Tetragonal Ca2MgF6 from first principles

This crystal was modelled from Ba2MgF6 (I4/mmm; itself a constructed crystal) by replacing Ba by Ca.

How was it computed?
r2SCAN: meta-GGA DFT (our DFT code), gave the structure
HSE06: hybrid DFT (our DFT code), at the r2SCAN geometry
PBEsol: plane-wave DFT (our DFT code), relaxed for itself

Computing times, on virtual CPUs of a shared AMD EPYC server
Method | k-points | One run
r2SCAN (our DFT code) | 7×7×7 | 36 s on 1 CPU
PBEsol (our DFT code) | 7×7×7 | 25 s on 1 CPU
OFR2 (VASP) | 7×7×7 | not given
rSCAN (VASP) | 7×7×7 | not given
HSE06 (our DFT code) | 4×4×4 | 57 s on 1 CPU
HISS (our DFT code) | 4×4×4 | 70 s on 1 CPU
HSE06+BSE (VASP) | 5×5×5 | not given
One run is the wall time to compute the 9-atom cell from scratch, at fixed geometry with those k-points, plus any analysis of its bands, orbitals and charges, which differs between methods. The time of a method with +BSE in its name includes its semilocal bands and screening, but not the run whose gap it borrows.

What does the calculation predict?
Property | Method and value
Band gap (eV) | r2SCAN gives 7.35, HSE06 gives 8.62, PBEsol gives 6.27
Formation energy (eV/atom) | r2SCAN gives −3.948, PBEsol gives −3.647
Volume per atom (Å³) | r2SCAN gives 12.22, PBEsol gives 12.23
Harmonic-mean electron mass (m_e) | r2SCAN gives 0.617, PBEsol gives 0.582
Harmonic-mean hole mass (m_e) | r2SCAN gives 2.77, PBEsol gives 2.73
Mean electronic permittivity | r2SCAN gives 2.20, PBEsol gives 2.34

In r2SCAN the gap is indirect; the valence edge is mainly F p; the conduction edge is mainly Ca s and F s. Local-orbital optB88-vdW in the program CP2K has no result, as it failed a test of convergence. Excitons were added by the Bethe-Salpeter equation (HSE06+BSE, in VASP), on PBEsol bands moved rigidly to the gap of HSE06. In tests, such excitons' binding energies lay up to 35% above those of published calculations. The ions are held still. In a polar crystal their screening weakens the real binding, at times severalfold if it is well under 1 eV. The equation's k-mesh and limited bands can put its refractive index 5% off, or 10% near the absorption edge. HSE06's gap is often 1 to 3 eV too narrow in a wide-gap crystal, and about 1 eV in a thin film, which puts the excitons too low by as much, and an index up to 15% too high. In HSE06+BSE, the lowest direct exciton's binding energy is 1.32 eV, the lowest bright exciton's energy is 7.51 eV and the mean refractive index at 589 nm is 1.53. The binding energy counts from the smallest direct gap, and that exciton is bright.

What is known of its stability?
At 0 K, r2SCAN finds it unstable, with imaginary vibration at the zone centre (down to 50i cm⁻¹).

Where are the atoms?
The crystal is tetragonal (I4/mmm). Its primitive cell in extended XYZ format, in Å:
9
Lattice="0 -3.7944 0 -3.7944 0 0 1.8972 -1.8972 -7.6363" pbc="T T T"
F 0 -1.897 0
F -1.897 0 0
F -1.897 -3.794 -3.818
F 0 -1.897 -3.818
F -1.897 -1.897 -5.697
F 0 -3.794 -1.94
Mg 0 0 0
Ca -1.897 -1.897 -2.506
Ca 0 -3.794 -5.13

Ca has 4 F at 2.31 Å; Mg has 6 F at 1.90 to 1.94 Å.